Relaxed structures from a DFT study of these cases:
- bis(ethylcyclopentadienyl)ruthenium adsorbed on a full inhibitor layer of trimethoxy(propyl)silane (bound by Si(nPr)(OMe)3 + H* → SiC5H13O2* + CH4O; 1.6 per nm²) on amorphous Ta2O5 with 4.7 OH per nm²
- the reaction O-H* + Ru(EtCp)2 → O-Ru(EtCp)* + EtCpH (Ru(EtCp)2 = bis(ethylcyclopentadienyl)ruthenium) at a full inhibitor layer of trimethoxy(propyl)silane (bound by Si(nPr)(OMe)3 + H* → SiC5H13O2* + CH4O; 1.6 per nm²) on amorphous Ta2O5 with 4.7 OH per nm²
- the reaction O-[C5H13O2Si]* + Ru(EtCp)2 → O-Ru(EtCp)* + [C5H13O2Si]EtCp (Ru(EtCp)2 = bis(ethylcyclopentadienyl)ruthenium) at a full inhibitor layer of trimethoxy(propyl)silane (bound by Si(nPr)(OMe)3 + H* → SiC5H13O2* + CH4O; 1.6 per nm²) on amorphous Ta2O5 with 4.7 OH per nm²
- bis(ethylcyclopentadienyl)ruthenium adsorbed on a full inhibitor layer of trimethoxy(propyl)silane (bound by Si(nPr)(OMe)3 + H* → SiC5H13O2* + CH4O; 1.6 per nm²), less one molecule per cell, on amorphous Ta2O5 with 4.7 OH per nm²
- the reaction O-H* + Ru(EtCp)2 → O-Ru(EtCp)* + EtCpH (Ru(EtCp)2 = bis(ethylcyclopentadienyl)ruthenium) at a full inhibitor layer of trimethoxy(propyl)silane (bound by Si(nPr)(OMe)3 + H* → SiC5H13O2* + CH4O; 1.6 per nm²), less one molecule per cell, on amorphous Ta2O5 with 4.7 OH per nm²
- the reaction O-[C5H13O2Si]* + Ru(EtCp)2 → O-Ru(EtCp)* + [C5H13O2Si]EtCp (Ru(EtCp)2 = bis(ethylcyclopentadienyl)ruthenium) at a full inhibitor layer of trimethoxy(propyl)silane (bound by Si(nPr)(OMe)3 + H* → SiC5H13O2* + CH4O; 1.6 per nm²), less one molecule per cell, on amorphous Ta2O5 with 4.7 OH per nm²

They can include metastable forms and reference structures, such as a clean host or a free molecule. Learned potentials proposed many of the starting structures, and made any amorphous part.

A slab (C10H36O70Si2Ta24), relaxed in r2SCAN+rVV10 with the first 49 atoms held:
142
Lattice="11.1278 0 0 -0.443 11.4116 0 0 0 30" pbc="T T F"
H 3.724 9.519 6
H 2.882 7.387 6.176
O 2.842 9.295 6.318
O 2.924 6.495 6.567
H 0.595 9.244 6.573
H 1.854 0.684 7.546
O 0.745 9.534 7.479
H 6.773 5.905 7.679
O 9.882 7.999 7.74
O 7.698 6.181 7.752
O 4.599 10.291 7.785
O 2.536 0.328 8.125
O 4.84 5.154 8.054
Ta 2.679 9.712 8.248
Ta 3.183 6.081 8.387
O 7.596 0.341 8.471
O 9.711 10.951 8.577
H 5.228 4.593 8.747
O 1.61 5.16 8.701
O 10.525 2.332 8.774
O 10.202 5.142 8.752
Ta 9.133 6.652 8.841
O 3.209 7.957 8.753
Ta 5.841 0.005 9.033
O 1.934 2.64 8.963
Ta 10.502 9.309 9.037
O 4.866 1.625 9.154
Ta 9.224 1.087 9.33
Ta 0.371 3.85 9.551
O 7.918 2.576 9.663
O 1.227 9.525 9.707
Ta 3.028 1.444 9.814
O 8.508 8.423 9.819
O 3.427 10.754 9.916
O -0.254 7.551 10.129
O 3.652 5.793 10.381
O 8.093 5.995 10.474
O 5.946 4.169 10.618
O 5.814 10.594 10.649
Ta 7.89 4.029 10.814
O 9.86 3.814 10.904
O 9.649 0.663 11.041
O 5.704 8.032 10.97
O 10.435 9.963 11.014
O 1.763 1.004 11.234
O 3.557 2.826 11.165
O 1.224 3.877 11.188
Ta 7.494 7.897 11.373
O 2.809 8.551 11.393
Ta 4.322 4.607 11.557
Ta 0.803 8.417 11.563
Ta 4.37 9.515 11.598
Ta -0.202 11.4 12.212
O 1.278 6.796 12.498
O 7.688 9.404 12.478
O 3.787 11.194 12.531
O -0.045 2.017 12.56
O 8.001 3.519 12.584
Ta 1.947 2.713 12.712
O 10.216 8.093 12.708
O 1.008 9.982 12.713
Ta 10.041 3.603 12.948
O 5.386 5.454 12.912
O 2.915 4.619 12.969
O 9.959 5.441 12.979
O 7.691 6.827 13.002
O 4.802 8.97 13.347
O 3.571 2.305 13.69
O 9.729 11.077 13.688
O 1.647 0.874 13.76
O 0.761 3.922 13.782
Ta 3.507 0.395 14.098
Ta 1.732 5.809 14.098
Ta 9.639 7.029 14.087
O 7.263 0.055 14.201
Ta 8.193 10.186 14.165
Ta 6.503 5.914 14.344
O 2.998 7.139 14.548
O 9.407 3.181 14.735
O 0.127 6.638 14.946
O 8.674 8.501 14.978
O 2.933 10.074 15.018
O 8.371 5.7 15.14
Ta 4.078 8.571 15.146
O 5.642 7.191 15.267
O 4.885 0.815 15.434
O 6.344 4.337 15.407
H 0.441 2.36 15.701
O 2.099 4.919 15.805
Ta 8.134 3.806 15.936
O 5.676 9.722 15.864
H -0.01 11.253 15.876
Ta 6.61 0.4 16.05
O 8.1 10.839 16.156
O 7.414 2.095 16.325
H 2.525 1.182 16.491
H 6.097 9.204 16.582
C 0.768 2.429 16.74
H 4.197 3.556 16.715
H 8.385 10.293 16.894
C 0.375 11.315 16.895
O 3.751 8.21 17.04
C 1.603 1.195 17.092
Si 1.538 4.092 17.078
H 0.984 10.427 17.079
H 10.974 2.391 17.338
H 7.776 7.174 17.31
O 8.862 4.294 17.581
H 10.71 6.876 17.637
H 10.648 11.298 17.577
H 9.823 4.515 17.734
H 1.349 6.765 17.668
C 4.039 3.5 17.796
O 0.307 4.953 17.79
H 6.412 6.158 17.803
O 6.367 0.089 17.89
H 3.104 10.743 17.921
H 1.956 1.268 18.126
H 4.172 2.465 18.122
C 0.427 6.35 18.084
C 7.005 7.038 18.069
O 6.202 8.221 18.113
O 2.745 3.973 18.179
H 4.797 4.117 18.286
Si 4.578 8.208 18.436
H 5.575 10.785 18.456
H 3.73 5.989 18.946
H 7.473 6.87 19.04
C 3.235 10.491 18.975
H 0.415 6.484 19.167
O 4.403 9.685 19.154
H 2.342 9.974 19.336
H 3.374 11.406 19.55
C 4.078 6.828 19.558
H 2.134 7.669 20.012
H 4.951 6.463 20.113
C 2.971 7.214 20.551
H 2.095 5.238 20.661
H 3.342 7.985 21.233
C 2.467 6.011 21.337
H 3.275 5.568 21.924
H 1.665 6.286 22.025

A slab (C24H54O70RuSi2Ta24), relaxed in r2SCAN+rVV10 with the first 49 atoms held:
175
Lattice="11.1278 0 0 -0.443 11.4116 0 0 0 30" pbc="T T F"
H 3.724 9.519 6
H 2.882 7.387 6.176
O 2.842 9.295 6.318
O 2.924 6.495 6.567
H 0.595 9.244 6.573
H 1.854 0.684 7.546
O 0.745 9.534 7.479
H 6.773 5.905 7.679
O 9.882 7.999 7.74
O 7.698 6.181 7.752
O 4.599 10.291 7.785
O 2.536 0.328 8.125
O 4.84 5.154 8.054
Ta 2.679 9.712 8.248
Ta 3.183 6.081 8.387
O 7.596 0.341 8.471
O 9.711 10.951 8.577
H 5.228 4.593 8.747
O 1.61 5.16 8.701
O 10.525 2.332 8.774
O 10.202 5.142 8.752
Ta 9.133 6.652 8.841
O 3.209 7.957 8.753
Ta 5.841 0.005 9.033
O 1.934 2.64 8.963
Ta 10.502 9.309 9.037
O 4.866 1.625 9.154
Ta 9.224 1.087 9.33
Ta 0.371 3.85 9.551
O 7.918 2.576 9.663
O 1.227 9.525 9.707
Ta 3.028 1.444 9.814
O 8.508 8.423 9.819
O 3.427 10.754 9.916
O -0.254 7.551 10.129
O 3.652 5.793 10.381
O 8.093 5.995 10.474
O 5.946 4.169 10.618
O 5.814 10.594 10.649
Ta 7.89 4.029 10.814
O 9.86 3.814 10.904
O 9.649 0.663 11.041
O 5.704 8.032 10.97
O 10.435 9.963 11.014
O 1.763 1.004 11.234
O 3.557 2.826 11.165
O 1.224 3.877 11.188
Ta 7.494 7.897 11.373
O 2.809 8.551 11.393
Ta 4.323 4.606 11.552
Ta 0.803 8.427 11.555
Ta 4.371 9.52 11.58
Ta 0.228 0.007 12.208
O 1.249 6.775 12.447
O 7.711 9.406 12.456
O 3.767 11.213 12.469
O 11.044 2.047 12.569
O 7.983 3.493 12.597
Ta 1.909 2.739 12.699
O 10.215 8.09 12.727
O 1 9.991 12.709
O 5.381 5.484 12.893
O 2.913 4.62 12.956
O 9.908 5.419 13.01
O 7.693 6.833 13.009
Ta 9.969 3.578 13.068
O 4.824 9.036 13.341
O 1.596 0.873 13.729
O 3.53 2.295 13.674
O 9.718 11.1 13.692
O 0.763 3.942 13.809
Ta 3.449 0.376 14.026
Ta 1.722 5.82 14.051
Ta 9.624 7.019 14.092
Ta 8.196 10.175 14.148
O 6.756 11.377 14.152
Ta 6.478 5.95 14.339
O 2.971 7.214 14.401
O 9.439 3.268 14.882
O 0.123 6.626 14.925
O 8.658 8.506 14.98
O 2.869 10.081 14.975
Ta 4.028 8.587 15.095
O 8.318 5.745 15.23
O 5.593 7.231 15.235
O 4.807 0.79 15.377
O 6.258 4.378 15.376
H 1.945 2.377 15.59
O 2.273 5.095 15.778
O 5.577 9.737 15.929
Ta 6.528 0.381 15.968
Ta 8 3.858 16.04
H 0.847 10.987 16.032
O 7.332 2.065 16.113
O 8.051 10.836 16.143
H 0.374 2.622 16.23
H 4.298 3.176 16.204
H 10.949 0.376 16.538
C 1.421 2.523 16.538
H 5.943 9.259 16.698
C 0.809 0.066 16.879
H 8.306 10.245 16.857
O 3.634 8.183 16.977
Si 2.053 4.188 17.095
H 7.513 7.398 17.184
C 4.415 3.172 17.29
H 1.132 6.88 17.312
H 2.678 1.006 17.402
C 1.616 1.264 17.391
H 9.174 1.282 17.459
H 5.402 3.565 17.515
H 10.638 6.183 17.494
H 4.357 2.141 17.647
H 6.16 6.32 17.556
H 0.228 10.72 17.657
O 8.244 4.072 17.821
O 6.301 0.179 17.863
O 3.441 3.982 17.948
C 6.776 7.135 17.945
C 0.501 6.26 17.951
O 1.056 4.965 18.142
H 10.831 3.304 18.245
O 5.989 8.29 18.25
H 2.317 10.257 18.289
H 5.352 10.907 18.342
H 1.356 1.46 18.436
Si 4.345 8.266 18.423
C 9.513 1.486 18.46
H 7.287 6.804 18.845
C 10.409 2.538 18.872
H 0.397 6.733 18.93
H 6.319 4.82 19.031
O 4.176 9.773 19.088
H 3.848 5.983 19.157
C 2.874 10.336 19.225
H 5.641 2.24 19.271
H 9.145 6.058 19.382
H 2.545 7.086 19.408
C 3.63 6.986 19.543
H 2.985 11.39 19.483
C 9.112 0.791 19.62
H 7.961 11.387 19.652
Ru 8.446 2.846 19.767
C 6.236 2.848 19.932
C 6.21 4.352 20.006
H 2.317 9.831 20.022
C 10.608 2.48 20.267
C 9.284 6.233 20.448
H 0.707 4.185 20.477
H 5.285 4.74 20.459
H 9.586 7.272 20.601
C 9.747 1.429 20.744
H 10.101 5.585 20.766
C 7.414 4.57 20.907
H 1.428 2.695 21.006
C 0.491 3.27 21.032
H 7.257 6.679 21.018
C 3.957 7.092 21.033
C 6.843 2.343 21.098
C 8.009 5.911 21.226
H 5.024 6.911 21.198
H 3.773 8.112 21.387
H 6.79 1.328 21.463
H 3.297 5.082 21.52
C 7.584 3.417 21.694
H 9.626 1.135 21.777
H 2.067 6.317 21.752
C 3.135 6.108 21.861
H 8.215 5.971 22.301
C 0.132 3.569 22.481
H 10.369 4.198 22.543
H 8.193 3.345 22.585
H 3.384 6.159 22.924
H -0.061 2.655 23.047
H 0.949 4.096 22.974

A slab (C17H44O70RuSi2Ta24), relaxed in r2SCAN+rVV10 with the first 49 atoms held:
158
Lattice="11.1278 0 0 -0.443 11.4116 0 0 0 30" pbc="T T F"
H 3.724 9.519 6
H 2.882 7.387 6.176
O 2.842 9.295 6.318
O 2.924 6.495 6.567
H 0.595 9.244 6.573
H 1.854 0.684 7.546
O 0.745 9.534 7.479
H 6.773 5.905 7.679
O 9.882 7.999 7.74
O 7.698 6.181 7.752
O 4.599 10.291 7.785
O 2.536 0.328 8.125
O 4.84 5.154 8.054
Ta 2.679 9.712 8.248
Ta 3.183 6.081 8.387
O 7.596 0.341 8.471
O 9.711 10.951 8.577
H 5.228 4.593 8.747
O 1.61 5.16 8.701
O 10.525 2.332 8.774
O 10.202 5.142 8.752
Ta 9.133 6.652 8.841
O 3.209 7.957 8.753
Ta 5.841 0.005 9.033
O 1.934 2.64 8.963
Ta 10.502 9.309 9.037
O 4.866 1.625 9.154
Ta 9.224 1.087 9.33
Ta 0.371 3.85 9.551
O 7.918 2.576 9.663
O 1.227 9.525 9.707
Ta 3.028 1.444 9.814
O 8.508 8.423 9.819
O 3.427 10.754 9.916
O -0.254 7.551 10.129
O 3.652 5.793 10.381
O 8.093 5.995 10.474
O 5.946 4.169 10.618
O 5.814 10.594 10.649
Ta 7.89 4.029 10.814
O 9.86 3.814 10.904
O 9.649 0.663 11.041
O 5.704 8.032 10.97
O 10.435 9.963 11.014
O 1.763 1.004 11.234
O 3.557 2.826 11.165
O 1.224 3.877 11.188
Ta 7.494 7.897 11.373
O 2.809 8.551 11.393
Ta 4.32 4.607 11.55
Ta 0.805 8.411 11.565
Ta 4.368 9.515 11.578
Ta -0.206 11.397 12.216
O 1.288 6.798 12.503
O 7.666 9.4 12.503
O 3.78 11.193 12.513
O -0.048 2.016 12.563
O 7.991 3.523 12.589
Ta 1.939 2.721 12.711
O 10.217 8.08 12.709
O 1.011 9.979 12.712
O 5.372 5.505 12.874
Ta 10.024 3.585 12.981
O 2.92 4.624 12.966
O 9.945 5.425 12.997
O 7.694 6.827 13.003
O 4.812 8.969 13.321
O 3.563 2.309 13.69
O 9.727 11.031 13.686
O 1.643 0.87 13.757
O 0.769 3.927 13.793
Ta 3.502 0.398 14.076
Ta 1.742 5.804 14.108
Ta 9.641 7.024 14.091
O 7.36 0.19 14.221
Ta 8.172 10.188 14.188
Ta 6.491 5.897 14.319
O 2.97 7.2 14.557
O 9.435 3.134 14.755
O 0.128 6.607 14.947
O 8.698 8.502 14.991
O 2.985 10.104 15.038
O 8.346 5.691 15.139
Ta 4.11 8.577 15.111
O 6.312 4.268 15.295
O 5.623 7.147 15.274
O 4.946 0.844 15.351
O 5.867 9.696 15.656
O 2.22 4.948 15.79
H 0.399 0.027 15.875
H 0.459 2.567 15.865
Ta 8.099 3.82 15.904
Ta 6.612 0.383 16.037
O 8.129 10.852 16.197
H 6.221 9.207 16.428
H 2.534 1.24 16.493
O 7.446 2.067 16.55
H 4.34 3.26 16.48
C 0.78 0.04 16.898
C 0.87 2.579 16.878
H 8.382 10.237 16.892
O 3.913 8.329 17.035
C 1.637 1.278 17.133
H 7.94 7.376 17.104
H 0.895 10.525 17.06
Si 1.793 4.177 17.159
H 1.567 6.975 17.407
H -0.007 2.609 17.543
H 11.041 0.049 17.565
C 4.302 3.269 17.572
O 8.636 4.295 17.57
H -0.172 6.912 17.755
O 5.667 11.349 17.786
H 4.368 2.241 17.941
H 5.182 3.817 17.933
H 6.815 6.279 17.922
O 0.807 5.131 18.043
C 7.318 7.246 17.989
O 3.13 3.899 18.072
C 0.81 6.547 18.07
O 6.382 8.332 18.053
H 2.039 1.276 18.154
Si 4.776 8.16 18.394
H 2.843 10.412 18.441
H 5.345 10.669 18.416
Ru 8.265 2.509 18.553
H 4.402 5.775 18.59
H 7.943 7.255 18.884
H 0.998 6.889 19.093
C 4.363 6.611 19.296
O 4.507 9.515 19.316
H 7.781 11.148 19.349
C 3.184 10.054 19.415
H 10.534 1.138 19.565
H 9.4 5.444 19.58
H 3.299 6.672 19.559
C 8.333 0.735 19.742
H 2.483 9.3 19.785
C 9.55 1.482 19.855
H -0.002 3.724 20.029
H 6.22 1.345 20.14
H 3.214 10.885 20.12
C 7.272 1.588 20.157
H 6.24 6.198 20.296
C 9.267 2.783 20.401
H 4.791 4.158 20.522
C 7.847 2.848 20.57
C 9.74 5.258 20.599
C 5.179 6.289 20.552
C 10.278 3.838 20.71
H 10.521 5.98 20.841
H 7.288 3.705 20.915
C 4.708 4.999 21.214
H 8.907 5.429 21.286
H 5.111 7.119 21.264
H 3.657 5.071 21.502
H 10.662 3.658 21.723
H 5.288 4.77 22.111

A slab (C10H36O70Si2Ta24), relaxed in r2SCAN+rVV10 with the first 49 atoms held:
142
Lattice="11.1278 0 0 -0.443 11.4116 0 0 0 30" pbc="T T F"
H 3.724 9.519 6
H 2.882 7.387 6.176
O 2.842 9.295 6.318
O 2.924 6.495 6.567
H 0.595 9.244 6.573
H 1.854 0.684 7.546
O 0.745 9.534 7.479
H 6.773 5.905 7.679
O 9.882 7.999 7.74
O 7.698 6.181 7.752
O 4.599 10.291 7.785
O 2.536 0.328 8.125
O 4.84 5.154 8.054
Ta 2.679 9.712 8.248
Ta 3.183 6.081 8.387
O 7.596 0.341 8.471
O 9.711 10.951 8.577
H 5.228 4.593 8.747
O 1.61 5.16 8.701
O 10.525 2.332 8.774
O 10.202 5.142 8.752
Ta 9.133 6.652 8.841
O 3.209 7.957 8.753
Ta 5.841 0.005 9.033
O 1.934 2.64 8.963
Ta 10.502 9.309 9.037
O 4.866 1.625 9.154
Ta 9.224 1.087 9.33
Ta 0.371 3.85 9.551
O 7.918 2.576 9.663
O 1.227 9.525 9.707
Ta 3.028 1.444 9.814
O 8.508 8.423 9.819
O 3.427 10.754 9.916
O -0.254 7.551 10.129
O 3.652 5.793 10.381
O 8.093 5.995 10.474
O 5.946 4.169 10.618
O 5.814 10.594 10.649
Ta 7.89 4.029 10.814
O 9.86 3.814 10.904
O 9.649 0.663 11.041
O 5.704 8.032 10.97
O 10.435 9.963 11.014
O 1.763 1.004 11.234
O 3.557 2.826 11.165
O 1.224 3.877 11.188
Ta 7.494 7.897 11.373
O 2.809 8.551 11.393
Ta 4.319 4.604 11.555
Ta 0.805 8.418 11.563
Ta 4.371 9.512 11.588
Ta -0.21 11.4 12.218
O 1.289 6.801 12.507
O 7.681 9.399 12.486
O 3.785 11.193 12.511
O -0.051 2.022 12.559
O 8.003 3.527 12.589
Ta 1.939 2.715 12.71
O 10.222 8.087 12.71
O 1.009 9.982 12.711
O 5.389 5.446 12.911
Ta 10.039 3.607 12.955
O 2.916 4.624 12.971
O 9.961 5.443 12.983
O 7.694 6.826 13.006
O 4.812 8.973 13.335
O 1.63 0.863 13.746
O 3.555 2.296 13.678
O 9.715 11.059 13.685
O 0.764 3.926 13.795
Ta 3.486 0.38 14.07
Ta 1.742 5.816 14.105
Ta 9.639 7.035 14.093
O 7.273 0.108 14.176
Ta 8.166 10.196 14.176
Ta 6.508 5.899 14.341
O 2.996 7.162 14.566
O 9.414 3.158 14.744
O 0.129 6.631 14.949
O 8.679 8.509 14.982
O 2.948 10.076 15.011
O 8.376 5.688 15.143
Ta 4.103 8.58 15.135
O 5.641 7.169 15.266
O 4.871 0.829 15.389
O 6.349 4.325 15.41
H 0.492 2.299 15.731
O 2.152 4.953 15.82
O 5.782 9.713 15.752
Ta 8.14 3.796 15.938
Ta 6.585 0.423 16.017
H 2.115 1.909 16.227
O 8.099 10.888 16.16
O 7.4 2.096 16.358
H -0.326 11.224 16.364
H 6.153 9.237 16.522
C 1.163 2.329 16.591
H 8.391 10.349 16.901
O 3.867 8.316 17.048
H 4.445 3.604 17.051
Si 1.623 4.058 17.058
H 7.823 7.363 17.082
H 1.234 11.024 17.159
C 0.207 11.372 17.306
H 1.116 6.729 17.529
O 8.875 4.262 17.586
C 0.626 1.432 17.71
H 9.857 4.405 17.714
O 0.31 4.811 17.746
O 6.19 0.058 17.826
H 6.675 6.229 17.818
H 10.729 1.734 17.952
H 3.841 2.22 17.992
C 3.989 3.305 18.001
H 10.527 6.642 17.955
C 7.207 7.173 17.96
C 0.378 6.192 18.129
O 6.305 8.269 18.131
H -0.249 10.735 18.069
O 2.76 3.988 18.237
H 5.202 10.799 18.281
Si 4.679 8.176 18.439
H 1.21 1.574 18.626
H 4.548 5.8 18.71
H 4.676 3.545 18.815
H 7.842 7.083 18.843
H 3.075 6.572 19.145
H 0.631 6.264 19.189
C 4.156 6.632 19.305
O 4.383 9.581 19.258
H 6.098 9.82 20.421
H 6.467 5.593 20.533
C 5.012 9.919 20.495
H 4.768 10.958 20.716
C 4.472 6.402 20.785
H 6.441 7.326 20.85
H 4.024 5.451 21.089
C 5.961 6.376 21.102
H 4.642 9.287 21.303
H 3.977 7.168 21.391
H 6.139 6.186 22.161

A slab (C12H32O68RuSiTa24), relaxed in r2SCAN+rVV10 with the first 49 atoms held:
138
Lattice="11.1278 0 0 -0.443 11.4116 0 0 0 30" pbc="T T F"
H 3.724 9.519 6
H 2.882 7.387 6.176
O 2.842 9.295 6.318
O 2.924 6.495 6.567
H 0.595 9.244 6.573
H 1.854 0.684 7.546
O 0.745 9.534 7.479
H 6.773 5.905 7.679
O 9.882 7.999 7.74
O 7.698 6.181 7.752
O 4.599 10.291 7.785
O 2.536 0.328 8.125
O 4.84 5.154 8.054
Ta 2.679 9.712 8.248
Ta 3.183 6.081 8.387
O 7.596 0.341 8.471
O 9.711 10.951 8.577
H 5.228 4.593 8.747
O 1.61 5.16 8.701
O 10.525 2.332 8.774
O 10.202 5.142 8.752
Ta 9.133 6.652 8.841
O 3.209 7.957 8.753
Ta 5.841 0.005 9.033
O 1.934 2.64 8.963
Ta 10.502 9.309 9.037
O 4.866 1.625 9.154
Ta 9.224 1.087 9.33
Ta 0.371 3.85 9.551
O 7.918 2.576 9.663
O 1.227 9.525 9.707
Ta 3.028 1.444 9.814
O 8.508 8.423 9.819
O 3.427 10.754 9.916
O -0.254 7.551 10.129
O 3.652 5.793 10.381
O 8.093 5.995 10.474
O 5.946 4.169 10.618
O 5.814 10.594 10.649
Ta 7.89 4.029 10.814
O 9.86 3.814 10.904
O 9.649 0.663 11.041
O 5.704 8.032 10.97
O 10.435 9.963 11.014
O 1.763 1.004 11.234
O 3.557 2.826 11.165
O 1.224 3.877 11.188
Ta 7.494 7.897 11.373
O 2.809 8.551 11.393
Ta 4.319 4.603 11.554
Ta 0.809 8.424 11.554
Ta 4.377 9.51 11.605
Ta -0.199 11.402 12.209
O 1.262 6.797 12.481
O 7.682 9.413 12.476
O 3.805 11.227 12.49
O -0.046 2.019 12.569
O 8.001 3.519 12.586
Ta 1.942 2.725 12.721
O 10.198 8.089 12.691
O 1.002 9.983 12.716
O 5.387 5.441 12.911
Ta 10.033 3.597 12.963
O 2.907 4.633 12.967
O 9.965 5.433 12.998
O 7.692 6.825 13
O 4.812 8.986 13.338
O 3.575 2.325 13.677
O 9.732 11.072 13.69
O 1.659 0.875 13.767
O 0.764 3.919 13.809
Ta 3.523 0.407 14.058
Ta 1.722 5.825 14.08
Ta 9.631 7.041 14.082
O 7.272 0.1 14.197
Ta 8.187 10.196 14.153
Ta 6.503 5.906 14.34
O 2.994 7.163 14.505
O 9.387 3.167 14.748
O 0.125 6.683 14.931
O 8.674 8.523 14.974
O 2.943 10.103 14.966
O 8.37 5.697 15.146
O 5.659 7.208 15.229
Ta 4.064 8.566 15.169
O 4.889 0.839 15.423
O 6.338 4.331 15.414
O 2.085 5.032 15.829
O 5.707 9.729 15.807
Ta 6.613 0.428 16.024
Ta 8.123 3.819 15.952
O 8.096 10.866 16.15
O 7.399 2.1 16.401
H 0.078 2.695 16.375
H 6.161 9.185 16.46
H 1.643 2.016 16.689
H 0.957 10.653 16.678
H 8.418 10.363 16.902
O 3.908 8.107 17.026
C 0.891 2.691 17.112
Si 1.539 4.42 17.218
H 3.662 0.527 17.435
H 4.317 3.726 17.414
H 0.894 7.176 17.369
H 4.356 5.498 17.499
H 10.653 0.368 17.622
O 8.86 4.313 17.586
H 9.792 4.654 17.714
C 1.406 10.625 17.661
O 0.195 5.25 17.753
O 5.826 11.403 17.868
H 9.478 1.628 17.966
C 4.07 4.592 18.037
H 10.385 7.045 18.039
C 0.268 6.633 18.083
Ru 2.866 9.225 18.14
H 5.277 10.655 18.141
C 2.61 11.297 18.055
C 10.387 1.15 18.335
O 2.68 4.625 18.368
C 0.388 2.165 18.472
H 0.079 9.227 18.805
C 0.945 9.872 18.788
H 1.229 1.729 19.017
H 4.632 4.528 18.969
H 0.031 2.993 19.093
H 0.675 6.758 19.09
H 10.151 0.679 19.293
C 2.882 10.932 19.414
C 1.854 10.052 19.872
H 3.741 11.25 19.989
H 1.25 8.471 21.148
C 1.743 9.443 21.228
H 2.745 9.257 21.625
H -0.046 10.531 21.809
C 0.962 10.348 22.185
H 1.456 11.315 22.295
H 0.881 9.892 23.172

A molecule (C12H22O2Si), relaxed in r2SCAN+rVV10:
37
C12H22O2Si
Si 0.092 -0.049 -0.703
C 2.485 -1.736 -2.289
C 1.967 -2.212 -0.937
C 0.492 -1.864 -0.69
H 3.514 -2.061 -2.451
H 1.874 -2.128 -3.104
H 2.464 -0.647 -2.359
H 2.096 -3.296 -0.863
H 2.576 -1.772 -0.142
H -0.137 -2.335 -1.456
H 0.169 -2.29 0.266
C 0.192 1.651 -2.811
O -0.138 0.386 -2.27
H -0.416 2.448 -2.37
H 0.004 1.622 -3.884
H 1.248 1.888 -2.646
C 1.455 2.07 0.425
O 1.363 0.734 -0.045
H 1.337 2.089 1.51
H 2.441 2.458 0.165
H 0.689 2.713 -0.014
C -1.53 0.287 0.246
C -1.296 0.383 1.716
C -0.788 -0.723 2.579
C -1.702 -1.951 2.594
C -1.595 1.652 2.105
C -2.076 2.412 0.975
C -2.073 1.62 -0.125
H -2.168 -0.551 -0.063
H 0.214 -1.027 2.251
H -0.67 -0.344 3.598
H -2.696 -1.686 2.956
H -1.299 -2.732 3.241
H -1.815 -2.374 1.594
H -1.483 2.036 3.111
H -2.388 3.447 1.011
H -2.402 1.881 -1.121
